Relaxed structures: P-3m1 MgI2(0001) on P-6m2 InSe(0001)

1 cell of MgI2(0001) on 1 of InSe(0001), with [2-1-10] along [11-20]; the film is strained by −3.1% and −3.1% in the plane and +1.8% along its normal. The learned potential PET-MAD placed the film on the substrate, for up to three pairs of terminations. DFT then relaxed up to 6 Å on each side of the interface, with the rest of the substrate held and the rest of the film rigid, and the same atoms of each slab alone.

The interface (6 I, 8 In, 3 Mg and 8 Se atoms), relaxed in r2SCAN+rVV10:
25
Lattice="4.026 0 0 -2.013 3.4866 0 0 0 64.8" pbc="T T F"
Se 0.005 0.007 6.758
In 0.005 2.331 8.03
In 0 2.324 10.819
Se 0 0 12.087
Se 2.013 1.162 15.209
In 0 0 16.477
In 0 0 19.265
Se 2.013 1.162 20.533
Se 0 0 23.654
In 0 2.324 24.922
In 0 2.324 27.71
Se 0 0 28.978
Se 2.013 1.162 32.099
In 0 0.001 33.365
In -0.01 0.017 36.157
Se 2.004 1.18 37.425
I -0.035 0.101 40.766
Mg 1.978 1.269 42.469
I -0.037 2.432 44.168
I 1.961 1.352 47.695
Mg -0.052 2.514 49.403
I -0.052 0.189 51.11
I 1.959 1.348 54.642
Mg -0.055 2.508 56.343
I -0.053 0.185 58.042

The strained slab of P-3m1 MgI2(0001) alone (6 I and 3 Mg atoms), relaxed in r2SCAN+rVV10:
9
Lattice="4.026 0 0 -2.013 3.4866 0 0 0 30.72" pbc="T T F"
I -0.048 0.174 6.712
Mg 1.966 1.34 8.412
I -0.047 2.5 10.115
I 1.961 1.352 13.662
Mg -0.052 2.514 15.37
I -0.052 0.189 17.077
I 1.959 1.348 20.609
Mg -0.055 2.508 22.31
I -0.053 0.185 24.009
